Relaxed structures: amorphous Hf50W27Ba23 oxide

A learned potential made each cell by melting and quenching, and DFT then relaxed it at 0 K.

A cell of the glass, with its volume free (Ba8Hf17O69W9), relaxed in r2SCAN+rVV10:
103
Lattice="11.4514 0 0 0 11.4514 0 0 0 11.4514" pbc="T T T"
O 6.161 10.58 0.206
O 5.04 5.702 0.309
W 9.723 8.075 0.257
Hf 4.216 10.962 0.327
O 6.062 3.108 0.48
O 2.716 7.063 0.453
O 8.278 1.553 0.632
Ba 0.727 2.276 0.604
O 3.091 3.341 0.569
O 6.562 7.658 0.603
O 8.236 4.93 0.837
O 10.601 6.529 0.758
Hf 4.599 7.625 1.216
O 4.507 1.044 1.498
Hf 7.659 3.237 1.844
O 9.938 3.036 1.925
O 9.293 8.485 1.926
O 4.043 9.576 1.886
Hf 4.442 2.97 1.987
Ba 7.986 10.724 1.952
Hf 10.006 5.085 2.103
Ba 1.216 9.353 2.124
O 0.685 4.732 2.245
O 1.908 0.467 2.354
O 10.63 0.382 2.574
O 3.553 4.978 2.635
O 6.062 3.595 3.028
O 5.002 7.573 3.17
O 8.119 1.766 3.278
W 1.963 5.453 3.345
O 8.565 4.669 3.394
W 10.007 1.732 3.498
O 1.941 7.221 3.504
O 10.623 6.441 3.586
O 3.451 2.356 3.676
W 2.791 0.618 3.909
Hf 4.65 9.467 3.925
O 6.621 9.983 3.964
O 4.574 0.119 4.149
O 11.268 2.789 4.137
O 11.137 9.322 4.24
O 2.663 10.09 4.207
Ba 6.517 5.961 4.514
W 10.228 7.867 4.609
O 8.475 8.147 4.692
O 1.775 4.848 4.973
Ba 6.178 1.867 5.067
O 9.631 0.909 5.171
O 1.733 0.96 5.308
Hf 7.171 9.655 5.842
O 4.967 8.905 5.866
Ba 10.722 4.328 6.161
O 10.84 7.349 6.211
O 5.995 4.12 6.366
Ba 1.907 8.94 6.388
O 9.03 10.252 6.555
O 6.427 11.33 6.58
W 10.151 0.32 6.928
O 7.118 7.941 6.861
O 0.215 10.87 6.937
O 4.443 6.136 6.999
O 11.168 1.902 7.076
O 8.313 2.621 7.056
O 8.247 5.338 7.12
O 2.735 2.973 7.308
O 3.372 0.037 7.391
Hf 1.785 1.294 7.402
W 7.269 3.936 7.599
O 1.304 5.227 7.662
Hf 5.274 7.825 7.695
Hf 3.344 4.769 7.885
O 5.644 2.182 8.038
Hf 5.184 0.151 8.114
Ba 9.206 7.753 8.218
O 3.493 8.481 8.354
O 9.626 0.328 8.69
O 5.92 9.758 8.693
O 10.344 5.19 8.824
O 1.109 9.387 8.904
O 1.266 1.003 9.343
W 0.534 5.549 9.306
O 2.757 6.16 9.426
O 6.273 7.144 9.405
O 6.908 4.249 9.451
O 4.154 4.042 9.609
O 7.296 1.283 9.713
O 0.436 7.248 9.786
Hf 5.538 2.517 10.043
Hf 2.51 8.288 10.006
O 4.543 0.748 10.072
Hf 0.579 10.785 10.113
O 9.735 2.847 10.161
W 9.001 1.309 10.42
Hf 6.521 9.036 10.478
O 8.7 6.884 10.584
O 1.108 4.496 10.665
O 8.533 9.356 10.802
Hf 6.967 5.857 10.941
O 4.396 8.819 10.884
O 10.445 0.285 11.099
Hf 3.202 5.129 11.164
O 2.22 10.291 11.159
O 11.142 9.137 11.345

A cell of the glass, with its volume free (Ba7Hf16O66W9), relaxed in r2SCAN+rVV10:
98
Lattice="11.3963 0 0 0 11.3963 0 0 0 11.3963" pbc="T T T"
O 8.403 3.056 0.035
O 6.249 10.54 0.032
Ba 4.696 1.32 0.236
O 5.035 7.747 0.208
O 8.814 0.315 0.255
Hf 10.346 3.993 0.368
O 0.787 4.824 0.365
Ba 0.621 0.44 0.504
Hf 1.363 6.879 0.543
O 2.508 2.729 0.921
O 5.21 5.037 1.001
Hf 7.11 4.45 1.056
Hf 8.057 9.95 1.197
O 9.006 5.341 1.318
O 9.383 8.38 1.342
O 6.555 2.587 1.592
Hf 8.316 1.659 1.688
O 10.301 2.402 1.72
O 2.751 5.832 1.687
W 2.203 4.105 2.026
O 0.537 7.293 2.251
O 6.559 9.07 2.418
O 0.885 10.036 2.536
O 7.284 0.065 2.567
O 4.453 11.32 2.76
O 0.644 3.936 2.918
Hf 10.613 8.545 2.929
O 9.5 10.414 2.874
Ba 4.719 6.825 2.952
O 7.038 4.956 3.085
O 1.159 1.162 3.308
O 3.37 3.82 3.323
W 5.709 10.311 3.495
O 8.894 1.911 3.68
Hf 10.952 2.33 3.696
O 9.429 7.593 4.163
W 0.866 10.825 4.17
O 5.929 2.606 4.445
Hf 8.581 0.04 4.459
O 4.903 9.07 4.479
W 6.625 4.19 4.671
O 2.757 7.07 4.844
O 11.367 9.339 4.855
O 6.564 11.103 4.943
O 10.793 0.46 4.954
Ba 3.528 1.902 5.044
O 2.381 10.85 5.032
O 5.424 5.327 5.304
O 11.01 3.249 5.39
O 8.039 4.091 5.77
O 8.937 10.009 5.929
Hf 9.793 8.094 6.007
O 8.67 1.164 6.262
O 0.211 7.135 6.266
W 2.022 7.096 6.427
Hf 9.599 3.068 6.697
Ba 5.833 7.511 6.822
O 8.447 6.978 6.939
O 5.491 2.683 7.225
O 2.456 5.561 7.164
Hf 10.055 11.287 7.293
O 3.744 0.144 7.44
O 2.08 2.35 7.411
O 3.024 8.324 7.38
Ba 6.444 0.03 7.565
O 10.207 4.795 7.564
O 0.779 11.168 7.652
O 10.441 9.196 7.771
W 2.23 0.738 8.135
O 10.41 1.823 8.06
O 6.637 5.148 8.136
O 8.252 3.347 8.536
Hf 8.69 5.607 8.467
W 6.229 3.393 8.645
O 1.028 7.702 8.826
O 6.634 9.23 8.825
O 8.816 11.38 8.816
Ba 1.021 4.303 8.962
O 4.96 7.371 9.193
O 9.2 7.528 9.345
W 10.868 8.448 9.426
Hf 3.017 8.123 9.524
O 6.684 1.831 9.588
Hf 9.017 1.745 9.78
O 4.9 3.898 9.801
O 2.379 0.928 9.908
O 4.182 9.805 9.931
O 9.746 5.18 10.204
O 2.9 6.215 10.34
O 10.961 9.951 10.307
W 5.823 9.049 10.424
O 10.777 2.452 10.505
Hf 4.931 5.884 10.625
O 7.141 5.742 10.76
O 10.969 7.296 11.005
O 7.536 8.434 11.216
O 2.039 8.593 11.19
Hf 8.918 6.888 11.368

A cell of the glass, with its volume free (Ba8Hf17O69W9), relaxed in r2SCAN+rVV10:
103
Lattice="11.5124 0 0 0 11.5124 0 0 0 11.5124" pbc="T T T"
Ba 11.305 2.092 0.031
O 5.65 3.861 0.081
Hf 8.021 4.124 0.076
O 10.333 10.772 0.163
O 8.867 5.961 0.663
Hf 1.817 5.841 0.888
Ba 3.385 10.59 0.937
O 9.244 3.233 1.43
O 10.687 8.303 1.415
O 11.306 5.719 1.466
O 3.761 5.742 1.687
Ba 7.135 7.737 1.849
O 7.235 4.785 1.941
Hf 5.18 4.271 2.004
O 1.037 11.282 1.968
Ba 7.383 0.926 2.119
O 5.575 10.514 2.106
Hf 10.888 10.161 2.179
O 0.669 2.377 2.404
O 3.934 2.871 2.489
Hf 9.372 4.883 2.625
O 1.803 7.074 2.596
O 9.22 10.827 2.854
O 4 8.735 3.197
O 3.261 0.349 3.311
Hf 11.375 7.094 3.264
W 1.503 1.149 3.356
O 9.29 6.885 3.405
O 6.195 2.967 3.531
Hf 3.68 6.771 3.53
O 5.496 5.775 3.576
O 11.323 9.089 3.82
O 10.963 5.037 3.859
W 5.192 10.139 3.895
O 6.648 9.159 4.178
O 5.755 0.399 4.346
Hf 4.373 2.022 4.299
O 8.569 4.501 4.543
O 0.419 0.393 4.559
O 2.299 2.34 4.555
Hf 6.534 4.483 4.795
O 2.71 5.731 4.835
Ba 9.021 9.773 5.189
O 0.25 6.873 5.325
O 4.704 3.823 5.407
O 4.171 10.107 5.419
Hf 9.987 5.681 5.583
Ba 1.649 9.378 5.644
O 4.575 7.446 5.711
O 6.933 6.159 6.098
O 4.135 1.593 6.475
Hf 1.661 5.681 6.455
O 9.414 7.451 6.48
O 11.405 4.585 6.62
O 8.051 0.514 6.728
Ba 1.065 1.935 6.711
O 6.761 3.693 6.841
O 6.801 8.817 6.813
W 5.798 7.372 6.955
O 10.732 11.403 7.117
Ba 5.609 11.139 7.312
Hf 4.668 3.229 7.353
O 2.792 4.125 7.421
O 2.111 7.393 7.39
O 9.051 4.946 7.462
O 2.078 11.134 7.547
O 9.931 2.435 7.795
W 9.391 0.731 7.866
W 7.29 5.061 8.035
O 5.391 5.581 8.021
O 11.202 8.794 8.23
Hf 9.332 8.04 8.338
O 7.551 6.857 8.528
O 4.964 8.032 8.628
O 8.723 10.058 8.614
O 5.96 1.828 8.698
Hf 10.74 4.38 8.696
O 1.026 5.507 8.748
Hf 0.971 7.559 9.023
O 0.705 3.026 9.151
W 2.434 10.797 9.253
O 10.411 6.576 9.362
O 4.142 3.243 9.505
O 4.169 10.888 9.483
Hf 2.335 4.146 9.559
O 7.227 4.172 9.555
O 9.324 0.64 9.759
O 2.055 9.118 9.819
W 4.748 7.128 10.242
O 3.306 6.003 10.281
O 1.7 0.448 10.361
W 5.682 2.313 10.444
O 9.753 4.087 10.378
W 8.989 10.385 10.533
O 9.225 8.522 10.603
O 6.204 6.454 10.938
O 7.384 2.112 11.147
O 0.955 7.065 11.072
O 4.848 1.108 11.363
O 4.385 8.35 11.426
O 7.5 10.576 11.396
O 1.761 4.102 11.483
Hf 10.425 6.938 11.486

A cell of the glass, with its volume free (Ba8Hf17O69W9), relaxed in r2SCAN+rVV10:
103
Lattice="11.7528 0 0 0 11.7528 0 0 0 11.7528" pbc="T T T"
O 1.03 10.163 0.137
W 11.558 11.461 0.061
O 0.741 5.88 0.189
Hf 0.805 7.855 0.196
O 7.083 11.477 0.499
O 10.368 8.25 0.579
O 2.737 7.943 0.81
Ba 8.428 5.46 0.982
Hf 4.677 7.421 0.953
O 4.479 0.332 1.236
O 3.956 5.372 1.163
O 5.432 9.41 1.384
Hf 1.914 4.773 1.474
O 10.932 0.305 1.613
O 6.427 6.589 1.99
Ba 7.431 1.622 2.224
O 0.021 4.131 2.151
O 0.573 8.035 2.156
O 2.764 3.144 2.301
O 6.246 3.801 2.412
Hf 10.283 8.366 2.656
O 3.311 9.867 2.717
W 4.452 11.214 2.766
O 9.92 2.37 2.911
O 4.247 7.259 2.911
O 8.398 9.057 3.028
Hf 5.05 5.142 3.07
O 9.249 6.609 3.192
Hf 2.377 8.01 3.179
O 1.892 5.866 3.259
O 10.994 10.153 3.344
O 6.115 11.308 3.527
O 0.658 1.733 3.581
W 11.252 3.298 3.659
Hf 10.742 0.328 3.839
O 3.55 0.672 3.754
Hf 7.272 7.26 3.792
O 8.782 0.228 4.088
Hf 2.588 2.457 4.077
O 11.208 7.735 4.413
O 3.707 4.265 4.485
O 6.325 8.791 4.515
O 10.316 4.52 4.643
O 6.092 5.812 4.621
O 1.825 9.233 4.611
Hf 7.786 10.284 4.578
O 1.148 3.834 4.771
O 2.992 7.065 5.106
W 2.182 5.482 5.266
Hf 10.18 6.378 5.325
Hf 0.042 9.541 5.273
O 10.645 2.12 5.371
O 11.669 11.508 5.527
O 8.309 7.03 5.633
O 9.558 9.547 5.561
O 3.36 2.083 6.05
O 7.985 3.118 6.147
O 0.624 6.08 6.099
O 3.844 10.932 6.413
Ba 4.792 8.494 6.509
O 7.306 10.159 6.542
Ba 5.605 4.149 6.65
W 9.516 2.484 6.752
O 3.007 5.075 6.846
Hf 8.623 8.56 7.064
W 3.52 0.701 7.213
O 0.432 9.115 7.207
O 10.27 7.07 7.285
O 9.321 0.9 7.545
O 10.336 3.547 7.915
Hf 0.408 7.327 8.039
O 2.553 7.555 8.039
O 7.008 8.062 8.172
Ba 11.434 11.305 8.208
O 2.127 0.565 8.333
O 4.875 1.037 8.299
O 4.96 6.371 8.254
O 9.516 9.456 8.615
W 3.179 5.943 8.735
Ba 7.283 11.417 8.68
O 7.224 4.854 8.812
O 7.27 2.247 8.868
O 1.286 5.573 8.882
O 3.765 4.125 9.121
Hf 6.67 6.773 9.601
O 11.656 7.971 9.948
W 7.042 3.506 10.072
Ba 0.008 3.862 10.227
O 8.578 6.875 10.362
Hf 9.629 8.557 10.417
O 5.213 10.668 10.394
O 3.524 6.291 10.503
Ba 3.393 0.927 10.745
O 7.862 9.499 10.79
O 10.266 10.775 10.803
O 0.499 1.059 10.858
O 5.499 2.728 10.883
O 6.149 5.171 11.011
O 8.468 3.37 11.141
Hf 4.208 4.345 11.097
O 5.824 7.961 11.058
O 2.383 3.625 11.513
W 6.318 10.014 11.626

A cell of the glass, with its volume free (Ba7Hf16O66W9), relaxed in r2SCAN+rVV10:
98
Lattice="11.3746 0 0 0 11.3746 0 0 0 11.3746" pbc="T T T"
O 2.83 10.569 0.012
O 9.148 4.443 0.111
W 4.739 5.427 0.191
O 0.31 0.655 0.417
O 9.045 1.494 0.445
Hf 7.775 3.063 0.723
O 9.932 8.424 0.757
Ba 7.967 6.682 0.95
O 6.212 4.668 1.051
O 2.705 1.766 1.26
O 3.973 6.509 1.314
Hf 0.813 2.575 1.508
Hf 1.813 11.063 1.517
O 1.673 4.497 1.565
Ba 7.59 10.967 1.73
O 6.278 2.171 1.918
O 0.883 9.359 2.16
O 0.325 6.822 2.285
Hf 4.317 1.699 2.444
W 10.553 8.57 2.418
O 10.891 3.858 2.512
O 8.193 4.08 2.55
O 4.286 3.697 2.741
O 6.332 8.9 2.8
O 0.671 1.092 2.876
O 9.776 10.173 2.939
W 0.863 5.271 2.989
O 6.556 6.194 3.104
Hf 6.256 4.132 3.243
O 9.243 7.423 3.175
O 3.026 11.31 3.216
O 5.513 0.152 3.353
O 1.622 3.248 3.926
O 9.303 1.802 3.97
Hf 9.523 3.818 4.04
W 6.175 7.664 4.035
O 2.273 5.838 4.061
O 10.957 5.396 4.444
O 11.041 8.523 4.442
Ba 2.252 8.737 4.399
O 3.915 1.95 4.512
Hf 1.762 1.182 4.627
Hf 3.32 4.148 4.581
O 4.556 7.508 4.685
O 7.02 3.012 4.792
O 5.243 4.739 4.88
O 8.528 5.335 5.05
Hf 10.222 10.421 4.99
O 8.061 10.897 4.998
W 4.838 0.029 5.052
O 0.717 10.908 5.099
Hf 9.811 7.002 5.334
O 7.378 7.834 5.418
Hf 8.211 1.489 5.574
O 5.578 9.826 5.625
O 3.232 11.264 5.876
O 5.951 1.071 5.994
O 9.681 3.212 6.155
O 9.472 9.08 6.375
O 9.842 0.526 6.514
O 1.159 1.922 6.451
Hf 5.597 3.276 6.48
O 3.606 3.842 6.531
O 0.379 6.997 6.502
Hf 7.542 9.64 6.508
Hf 8.418 4.684 7.03
O 2.834 8.385 7.05
O 9.263 6.499 7.178
O 7.557 2.572 7.293
O 6.455 4.891 7.265
Hf 10.876 1.991 7.46
Ba 5.075 6.926 7.768
W 1.566 7.363 7.779
O 7.2 11.023 8.057
O 5.1 2.24 8.251
O 7.188 8.568 8.251
O 2.474 5.985 8.434
O 11.284 3.757 8.505
Ba 2.579 3.282 8.772
Hf 6.847 1.684 8.977
O 8.885 4.734 9.008
O 0.878 8.472 9
Ba 2.491 10.629 8.985
O 0.331 0.964 9.101
O 9.319 1.862 9.196
Ba 9.686 8.102 9.26
O 4.827 9.366 9.317
W 6.502 9.843 9.56
W 10.365 4.41 10.027
O 11.096 5.985 10.218
O 9.734 10.665 10.24
O 5.515 6.42 10.302
O 6.407 0.131 10.377
O 6.886 2.992 10.384
W 10.334 0.915 10.476
O 3.625 4.264 10.843
O 7.287 8.985 10.916
O 11.285 3.01 11.024

A cell of the glass, with its volume free (Ba8Hf17O69W9), relaxed in r2SCAN+rVV10:
103
Lattice="11.5968 0 0 0 11.5968 0 0 0 11.5968" pbc="T T T"
O 11.129 6.912 0.227
Ba 0.677 3.059 0.341
W 7.167 2.886 0.549
O 3.437 2.36 0.604
W 9.888 5.641 0.696
O 8.419 6.774 0.703
O 2.072 5.619 0.772
Hf 4.136 5.745 0.761
O 5.676 4.117 1.085
O 8.363 3.992 1.231
O 9.323 10.883 1.15
O 4.112 9.657 1.4
O 1.669 10.217 1.477
O 6.416 1.838 1.833
O 10.199 1.967 2.166
Hf 4.494 2.812 2.224
O 10.714 5.04 2.151
O 5.269 6.643 2.218
Ba 10.929 9.121 2.258
Ba 6.464 8.952 2.408
O 3.707 4.646 2.622
O 1.824 7.808 2.595
W 2.771 9.315 2.724
O 1.195 2.571 3.029
O 3.898 1.125 3.241
W 11.335 1.617 3.451
O 11.478 11.469 3.505
Ba 1.361 5.414 3.575
O 8.83 7.691 3.676
O 7.449 5.08 3.833
Hf 5.397 5.44 3.836
O 4.258 8.729 3.775
Ba 7.908 2.523 4.033
O 5.417 3.29 4.076
O 2.263 10.207 4.193
O 6.216 0.357 4.379
W 8.389 6.388 4.801
O 11.436 8.419 4.784
W 4.544 1.198 4.941
O 10.422 2.256 4.929
O 6.375 6.933 5.044
O 9.814 5.398 5.147
O 2.411 7.637 5.417
O 4.233 5.355 5.509
Hf 3.701 9.358 5.611
O 5.862 9.558 5.634
O 3.425 2.441 5.655
O 3.967 11.379 5.882
O 8.585 0.774 6.029
Hf 6.84 11.243 6.225
O 5.818 1.811 6.329
W 0.667 8.341 6.324
O 0.434 1.135 6.622
O 8.303 6.993 6.591
W 10.291 1.396 6.747
Hf 4.689 3.624 6.778
Hf 6.556 8.09 6.808
O 1.911 9.624 6.831
Hf 3.069 6.403 6.909
O 0.769 6.624 6.937
O 8.013 9.653 7.007
O 2.65 4.442 7.241
O 4.359 8.116 7.153
O 11.014 9.009 7.517
O 6.517 4.07 7.567
O 9.925 2.851 7.686
O 10.056 0.077 8.006
O 6.108 11.249 8.036
O 4.776 5.904 8.131
Ba 10.011 5.563 8.226
Hf 9.38 9.674 8.532
Ba 7.463 1.858 8.623
O 4.374 2.964 8.704
Ba 1.011 11.291 8.758
O 2.57 6.806 8.947
O 6.372 8.271 8.867
Hf 2.497 4.265 9.199
Hf 5.914 4.803 9.39
O 9.1 7.962 9.426
Hf 4.392 7.588 9.47
O 7.729 5.591 9.597
O 1.977 2.446 9.722
O 4.23 9.571 9.817
O 8.16 11.021 9.78
O 0.839 5.154 9.871
Hf 6.089 10.427 9.899
O 10.452 10.236 10.272
Hf 3.816 1.691 10.41
O 6.416 3.164 10.49
O 3.946 4.697 10.534
Hf 7.528 7.414 10.531
O 2.73 0.036 10.597
O 5.478 0.549 10.602
O 1.309 8.868 10.559
O 5.627 6.511 10.744
Hf 1.438 6.84 10.86
O 10.838 1.112 10.962
O 10.104 4.523 10.96
W 9.504 11.562 11.131
O 6.82 9.156 11.343
O 8.243 1.549 11.382
O 3.399 7.543 11.352
Hf 2.836 9.811 11.369
